Relaxed structures: Pna21 ZnSiN2(100) on Imma SiB3(110)

3 cells of ZnSiN2(100) on 2 of SiB3(110), with [010] along [001]; the film is strained by +0.1% and −0.7% in the plane and +0.3% along its normal. The learned potential PET-MAD placed the film on the substrate, for up to three pairs of terminations. DFT then relaxed up to 6 Å on each side of the interface, with the rest of the substrate held and the rest of the film rigid, and the same atoms of each slab alone.

The interface (168 B, 84 N, 98 Si and 42 Zn atoms), relaxed in r2SCAN+rVV10:
392
Lattice="6.1996 0 0 0 15.0688 0 0 0 56" pbc="T T F"
B 3.101 1.928 7.113
B 0.001 9.463 7.113
B 2.316 0.528 7.347
B 3.935 0.555 7.341
B 0.835 8.089 7.341
B 5.415 8.062 7.347
Si 0.012 3.077 7.679
Si 3.112 10.611 7.679
B 4.574 2.044 7.945
B 1.474 9.578 7.945
B 1.642 1.995 7.977
B 4.741 9.529 7.977
B 3.12 2.974 8.486
B 0.041 7.028 8.463
B 0.021 10.509 8.486
B 3.14 14.563 8.463
Si 2.719 4.936 8.558
Si 0.414 5.079 8.649
Si 5.818 12.47 8.558
Si 3.514 12.613 8.649
B 4.592 0.47 8.928
B 1.492 8.004 8.928
B 1.708 0.424 8.959
B 4.807 7.958 8.959
Si 3.153 7.031 9.401
Si 0.053 14.565 9.401
B 2.152 1.993 9.707
B 4.097 2.023 9.679
B 5.251 9.528 9.707
B 0.997 9.558 9.679
B 3.149 0.516 9.99
B 0.049 8.051 9.99
B 0.035 4.181 10.458
B 3.135 11.715 10.458
B 0.981 2.669 10.791
B 5.246 2.708 10.765
B 2.147 10.243 10.765
B 4.081 10.204 10.791
Si 3.107 5.145 10.976
Si 0.007 12.679 10.976
B 1.422 4.216 11.534
B 4.816 4.279 11.477
B 1.716 11.814 11.477
B 4.522 11.75 11.534
Si 0.409 7.19 11.828
Si 3.509 14.724 11.828
B 6.187 1.797 12
B 0.021 5.193 11.981
B 3.087 9.331 12
B 3.121 12.727 11.981
Si 2.724 7.328 12.108
Si 5.824 14.863 12.108
B 1.388 2.717 12.507
B 4.781 2.771 12.471
B 1.681 10.306 12.471
B 4.488 10.252 12.507
Si 3.084 1.88 13.065
Si 6.184 9.415 13.065
B 0.963 4.289 13.218
B 5.237 4.322 13.196
B 4.062 11.823 13.218
B 2.137 11.857 13.196
B 6.184 2.831 13.544
B 3.084 10.366 13.544
B 3.084 6.473 13.911
B 6.184 14.008 13.911
B 4.062 5.015 14.237
B 0.963 12.55 14.237
B 2.137 4.982 14.259
B 5.237 12.517 14.259
Si 6.184 7.424 14.39
Si 3.084 14.958 14.39
B 4.488 6.587 14.948
B 1.388 14.121 14.948
B 1.681 6.533 14.984
B 4.781 14.067 14.984
Si 5.806 1.958 15.339
Si 2.706 9.492 15.339
B 3.116 4.119 15.478
B 3.084 7.5 15.453
B 0.016 11.654 15.478
B 6.184 15.034 15.453
Si 3.494 2.127 15.592
Si 0.394 9.661 15.592
B 4.519 5.086 15.947
B 1.419 12.621 15.947
B 1.712 5.032 15.983
B 4.812 12.566 15.983
Si 0.016 4.195 16.541
Si 3.116 11.73 16.541
B 2.137 6.604 16.694
B 4.062 6.637 16.672
B 5.237 14.138 16.694
B 0.963 14.171 16.672
B 3.116 5.146 17.02
B 0.016 12.68 17.02
B 3.116 1.254 17.387
B 0.016 8.788 17.387
B 0.963 7.297 17.735
B 5.237 7.33 17.713
B 4.062 14.831 17.735
B 2.137 14.865 17.713
Si 0.016 2.204 17.866
Si 3.116 9.739 17.866
B 1.712 1.367 18.424
B 4.812 8.902 18.424
B 4.519 1.313 18.46
B 1.419 8.848 18.46
Si 3.494 4.273 18.815
Si 0.394 11.807 18.815
B 3.116 2.28 18.929
B 0.016 9.815 18.929
B 6.184 6.434 18.954
B 3.084 13.968 18.954
Si 5.806 4.441 19.068
Si 2.706 11.976 19.068
B 4.781 7.401 19.423
B 1.681 14.935 19.423
B 1.388 7.347 19.459
B 4.488 14.881 19.459
Si 3.084 6.51 20.016
Si 6.184 14.044 20.016
B 2.137 1.417 20.148
B 5.237 8.952 20.148
B 4.062 1.384 20.17
B 0.963 8.919 20.17
B 6.184 7.461 20.496
B 3.084 14.995 20.496
B 6.184 3.568 20.863
B 3.084 11.103 20.863
B 0.963 2.111 21.189
B 5.237 2.077 21.211
B 2.137 9.612 21.211
B 4.062 9.645 21.189
Si 3.084 4.519 21.342
Si 6.184 12.053 21.342
B 4.781 3.628 21.936
B 1.388 3.682 21.9
B 1.681 11.162 21.936
B 4.488 11.217 21.9
Si 5.806 6.588 22.291
Si 2.706 14.122 22.291
B 0.016 1.214 22.43
B 6.184 4.595 22.405
B 3.116 8.749 22.43
B 3.084 12.13 22.405
Si 3.494 6.756 22.544
Si 0.394 14.291 22.544
B 4.812 2.127 22.935
B 1.419 2.182 22.899
B 1.712 9.662 22.935
B 4.519 9.716 22.899
Si 3.116 1.29 23.492
Si 0.016 8.825 23.492
B 0.963 3.732 23.624
B 5.237 3.699 23.646
B 2.137 11.233 23.646
B 4.062 11.267 23.624
B 0.016 2.241 23.972
B 3.116 9.776 23.972
B 3.116 5.883 24.339
B 0.016 13.418 24.339
B 2.137 4.425 24.665
B 4.062 4.392 24.687
B 0.963 11.926 24.687
B 5.237 11.96 24.665
Si 0.016 6.834 24.818
Si 3.116 14.368 24.818
B 4.534 5.929 25.381
B 1.712 5.997 25.376
B 1.409 13.474 25.424
B 4.812 13.531 25.376
Si 0.403 1.345 25.784
B 3.151 6.902 25.85
Si 3.511 8.874 25.762
B 3.1 3.528 25.908
B 6.159 11.074 25.888
B 0.002 14.437 25.902
Si 5.825 9.079 26
Si 2.723 1.539 26.071
B 4.514 4.436 26.391
B 1.721 4.507 26.392
B 1.359 11.961 26.419
B 4.734 12.033 26.357
Si 0.011 3.603 26.928
Si 3.06 11.066 26.877
B 4.143 6.009 27.09
B 2.227 6.059 27.087
B 0.936 13.531 27.128
B 5.193 13.579 27.144
B 6.114 12.043 27.428
B 3.134 4.541 27.454
B 0.107 8.225 27.767
B 3.042 0.698 27.91
B 5.389 6.696 28.092
B 1.109 6.793 28.104
B 2.079 14.254 28.184
B 4.006 14.277 28.279
Si 6.074 1.72 28.414
Si 3.206 9.285 28.415
B 4.885 8.236 28.808
B 1.509 8.39 28.83
B 1.554 0.784 28.866
B 4.398 0.812 29.059
Si 5.899 11.263 29.243
Si 2.898 3.777 29.339
B 0.206 5.843 29.334
B 0.036 9.261 29.306
B 2.959 1.746 29.417
B 2.957 13.366 29.526
Si 0.581 3.889 29.663
B 4.984 6.711 29.774
B 1.627 6.875 29.766
B 1.477 14.375 29.793
Si 3.693 11.461 30.062
B 4.347 14.371 30.055
Si 6.102 13.342 30.299
Si 3.335 5.961 30.423
B 5.352 8.255 30.473
B 0.923 8.391 30.487
B 1.899 0.863 30.577
B 3.711 0.835 30.735
B 0.279 6.798 30.822
B 2.765 14.421 30.941
N 1.239 1.466 31.934
N 3.793 11.3 31.917
Si 0.781 3.232 32.044
Zn 3.898 3.397 32.012
N 4.009 1.371 32.105
Zn 4.068 8.391 32.055
N 3.596 6.197 32.161
N 0.789 6.547 32.348
Si 0.848 13.166 32.332
Zn 4.278 13.187 32.326
Si 1 8.386 32.399
N 2.441 14.13 32.482
N 1.077 11.526 32.57
N 2.129 3.979 32.849
Si 2.579 0.806 32.937
Zn 5.528 10.732 32.924
Zn 5.665 0.761 32.967
Si 2.216 5.727 33.024
Si 2.502 10.772 33.019
N 5.641 3.662 33.114
Zn 5.311 5.762 33.065
N 2.454 9.031 33.077
N 5.799 8.817 33.331
N 5.832 13.869 33.379
N 2.566 1.156 34.632
N 2.465 6.171 34.711
N 2.685 11.254 34.711
Zn 2.367 3.242 34.752
Si 5.499 3.217 34.822
N 5.373 1.479 34.923
Zn 2.471 8.225 34.89
Si 5.548 8.248 34.914
N 5.3 6.508 34.97
N 5.41 11.545 34.983
Zn 2.466 13.185 34.987
Si 5.568 13.264 34.96
N 4.091 3.975 35.514
Si 3.981 0.719 35.622
Si 3.906 5.721 35.628
N 4.173 9.016 35.618
N 4.144 14.051 35.572
Zn 0.868 0.728 35.7
Zn 0.789 5.716 35.731
Zn 0.922 10.724 35.66
Si 4.042 10.743 35.663
N 0.679 3.674 35.819
N 0.742 8.704 35.865
N 0.761 13.767 35.866
N 3.818 1.178 37.321
N 3.818 6.201 37.321
N 3.818 11.224 37.321
Si 0.878 3.202 37.51
Zn 3.986 3.209 37.45
Si 0.878 8.225 37.51
Zn 3.986 8.232 37.45
Si 0.878 13.248 37.51
Zn 3.986 13.255 37.45
N 1.034 1.462 37.596
N 1.034 6.485 37.596
N 1.034 11.508 37.596
N 2.269 3.977 38.186
N 2.269 9 38.186
N 2.269 14.023 38.186
Si 2.431 0.691 38.272
Zn 5.526 0.694 38.336
Si 2.431 5.713 38.272
Zn 5.526 5.717 38.336
Si 2.431 10.736 38.272
Zn 5.526 10.74 38.336
N 5.692 3.681 38.464
N 5.692 8.704 38.464
N 5.692 13.727 38.464
N 2.592 1.17 39.943
N 2.592 6.193 39.943
N 2.592 11.216 39.943
Zn 2.425 3.204 40.071
Si 5.53 3.203 40.135
Zn 2.425 8.227 40.071
Si 5.53 8.226 40.135
Zn 2.425 13.25 40.071
Si 5.53 13.249 40.135
N 5.369 1.466 40.22
N 5.369 6.489 40.22
N 5.369 11.512 40.22
N 4.132 3.974 40.81
N 4.132 8.997 40.81
N 4.132 14.02 40.81
Si 3.977 0.69 40.897
Si 3.977 5.713 40.897
Si 3.977 10.736 40.897
Zn 0.885 0.696 40.957
Zn 0.885 5.719 40.957
Zn 0.885 10.742 40.957
N 0.718 3.688 41.085
N 0.718 8.711 41.085
N 0.718 13.734 41.085
N 3.818 1.178 42.568
N 3.818 6.201 42.568
N 3.818 11.224 42.568
Zn 3.986 3.209 42.697
Zn 3.986 8.232 42.697
Zn 3.986 13.255 42.697
N 1.034 1.462 42.842
Si 0.878 3.202 42.756
N 1.034 6.485 42.842
Si 0.878 8.225 42.756
N 1.034 11.508 42.842
Si 0.878 13.248 42.756
N 2.269 3.977 43.432
N 2.269 9 43.432
N 2.269 14.023 43.432
Si 2.431 0.691 43.518
Si 2.431 5.713 43.518
Si 2.431 10.736 43.518
Zn 5.526 0.694 43.582
Zn 5.526 5.717 43.582
Zn 5.526 10.74 43.582
N 5.692 3.681 43.71
N 5.692 8.704 43.71
N 5.692 13.727 43.71
N 2.589 1.18 45.194
N 2.589 6.203 45.194
N 2.589 11.226 45.194
Zn 2.428 3.214 45.334
Zn 2.428 8.237 45.334
Zn 2.428 13.26 45.334
Si 5.532 3.217 45.391
Si 5.532 8.241 45.391
Si 5.532 13.263 45.391
N 5.374 1.472 45.46
N 5.374 6.495 45.46
N 5.374 11.518 45.46
N 4.133 3.982 46.041
N 4.133 9.005 46.041
N 4.133 14.028 46.041
Zn 0.857 0.668 46.126
Si 3.993 0.678 46.102
Zn 0.857 5.691 46.126
Si 3.993 5.701 46.102
Zn 0.857 10.714 46.126
Si 3.993 10.724 46.102
N 0.735 3.665 46.324
N 0.735 8.688 46.324
N 0.735 13.711 46.324
N 3.819 1.198 47.801
N 3.819 6.221 47.801
N 3.819 11.244 47.801
N 0.986 1.478 48.149
Si 0.796 3.237 48.077
Zn 4.004 3.197 48.097
N 0.986 6.501 48.149
Zn 4.004 8.22 48.097
Si 0.796 8.26 48.077
N 0.986 11.524 48.149
Zn 4.004 13.243 48.097
Si 0.796 13.283 48.077
Si 2.361 0.562 48.368
Si 2.361 5.585 48.368
Si 2.361 10.608 48.368
N 2.267 3.973 48.623
N 2.267 8.996 48.623
N 2.267 14.019 48.623
Zn 5.526 0.527 48.7
Zn 5.526 5.55 48.7
Zn 5.526 10.572 48.7
N 5.64 3.689 48.938
N 5.64 8.712 48.938
N 5.64 13.735 48.938

The strained slab of Pna21 ZnSiN2(100) alone (84 N, 42 Si and 42 Zn atoms), relaxed in r2SCAN+rVV10:
168
Lattice="6.1996 0 0 0 15.0688 0 0 0 30.24" pbc="T T F"
N 3.866 1.168 6.694
N 3.866 6.191 6.694
N 3.866 11.214 6.694
Zn 3.976 3.035 6.93
Zn 3.976 8.058 6.93
Zn 3.976 13.081 6.93
N 1.035 1.454 6.996
N 1.035 6.477 6.996
N 1.035 11.5 6.996
Si 0.938 3.066 7.248
Si 0.938 8.089 7.248
Si 0.938 13.112 7.248
Si 2.504 0.716 7.547
Zn 5.502 0.675 7.545
N 2.311 3.984 7.484
Si 2.504 5.739 7.547
Zn 5.502 5.698 7.545
N 2.311 9.007 7.484
Zn 5.502 10.721 7.545
Si 2.504 10.761 7.547
N 2.311 14.029 7.484
N 5.685 3.695 7.834
N 5.685 8.717 7.834
N 5.685 13.74 7.834
N 2.563 1.137 9.306
N 2.563 6.16 9.306
N 2.563 11.182 9.306
Zn 2.441 3.159 9.505
Si 5.505 3.173 9.53
Zn 2.441 8.182 9.505
Si 5.505 8.196 9.53
Zn 2.441 13.205 9.505
Si 5.505 13.219 9.53
N 5.362 1.456 9.591
N 5.362 6.479 9.591
N 5.362 11.502 9.591
Si 3.962 0.689 10.243
N 4.121 3.968 10.174
Si 3.962 5.712 10.243
N 4.121 8.991 10.174
Si 3.962 10.735 10.243
N 4.121 14.014 10.174
Zn 0.869 0.681 10.296
Zn 0.869 5.704 10.296
Zn 0.869 10.727 10.296
N 0.708 3.67 10.44
N 0.708 8.693 10.44
N 0.708 13.716 10.44
N 3.805 1.158 11.927
N 3.805 6.181 11.927
N 3.805 11.204 11.927
Si 0.865 3.182 12.116
Zn 3.973 3.19 12.056
Si 0.865 8.205 12.116
Zn 3.973 8.213 12.056
Si 0.865 13.228 12.116
Zn 3.973 13.236 12.056
N 1.021 1.443 12.202
N 1.021 6.466 12.202
N 1.021 11.489 12.202
N 2.256 3.958 12.792
N 2.256 8.981 12.792
N 2.256 14.004 12.792
Si 2.418 0.671 12.878
Zn 5.513 0.674 12.942
Si 2.418 5.694 12.878
Zn 5.513 5.697 12.942
Si 2.418 10.717 12.878
Zn 5.513 10.72 12.942
N 5.679 3.662 13.07
N 5.679 8.685 13.07
N 5.679 13.708 13.07
N 2.579 1.15 14.549
N 2.579 6.173 14.549
N 2.579 11.196 14.549
Zn 2.412 3.184 14.677
Si 5.517 3.183 14.741
Zn 2.412 8.207 14.677
Si 5.517 8.206 14.741
Zn 2.412 13.23 14.677
Si 5.517 13.229 14.741
N 5.356 1.447 14.826
N 5.356 6.47 14.826
N 5.356 11.492 14.826
N 4.119 3.954 15.417
N 4.119 8.977 15.417
N 4.119 14 15.417
Si 3.964 0.67 15.502
Si 3.964 5.693 15.502
Si 3.964 10.716 15.502
Zn 0.872 0.676 15.563
Zn 0.872 5.699 15.563
Zn 0.872 10.722 15.563
N 0.705 3.668 15.691
N 0.705 8.691 15.691
N 0.705 13.714 15.691
N 3.805 1.158 17.173
N 3.805 6.181 17.173
N 3.805 11.204 17.173
Zn 3.973 3.19 17.302
Zn 3.973 8.213 17.302
Zn 3.973 13.236 17.302
N 1.021 1.443 17.448
Si 0.865 3.182 17.362
N 1.021 6.466 17.448
Si 0.865 8.205 17.362
N 1.021 11.489 17.448
Si 0.865 13.228 17.362
N 2.256 3.958 18.038
N 2.256 8.981 18.038
N 2.256 14.004 18.038
Si 2.418 0.671 18.124
Si 2.418 5.694 18.124
Si 2.418 10.717 18.124
Zn 5.513 0.674 18.188
Zn 5.513 5.697 18.188
Zn 5.513 10.72 18.188
N 5.679 3.662 18.316
N 5.679 8.685 18.316
N 5.679 13.708 18.316
N 2.576 1.16 19.801
N 2.576 6.183 19.801
N 2.576 11.206 19.801
Zn 2.415 3.195 19.94
Zn 2.415 8.217 19.94
Zn 2.415 13.24 19.94
Si 5.52 3.198 19.997
Si 5.52 8.221 19.997
Si 5.52 13.244 19.997
N 5.361 1.453 20.066
N 5.361 6.476 20.066
N 5.361 11.498 20.066
N 4.12 3.963 20.647
N 4.12 8.986 20.647
N 4.12 14.008 20.647
Zn 0.844 0.648 20.732
Si 3.98 0.658 20.708
Zn 0.844 5.671 20.732
Si 3.98 5.681 20.708
Zn 0.844 10.694 20.732
Si 3.98 10.704 20.708
N 0.722 3.646 20.93
N 0.722 8.669 20.93
N 0.722 13.692 20.93
N 3.806 1.179 22.407
N 3.806 6.202 22.407
N 3.806 11.225 22.407
Si 0.783 3.217 22.683
Zn 3.991 3.177 22.703
Si 0.783 8.24 22.683
Zn 3.991 8.2 22.703
Zn 3.991 13.223 22.703
Si 0.783 13.263 22.683
N 0.973 1.459 22.755
N 0.973 6.482 22.755
N 0.973 11.505 22.755
Si 2.348 0.542 22.974
Si 2.348 5.566 22.974
Si 2.348 10.588 22.974
N 2.254 3.954 23.229
N 2.254 8.976 23.229
N 2.254 13.999 23.229
Zn 5.513 0.507 23.306
Zn 5.513 5.53 23.306
Zn 5.513 10.553 23.306
N 5.627 3.669 23.544
N 5.627 8.692 23.544
N 5.627 13.715 23.544
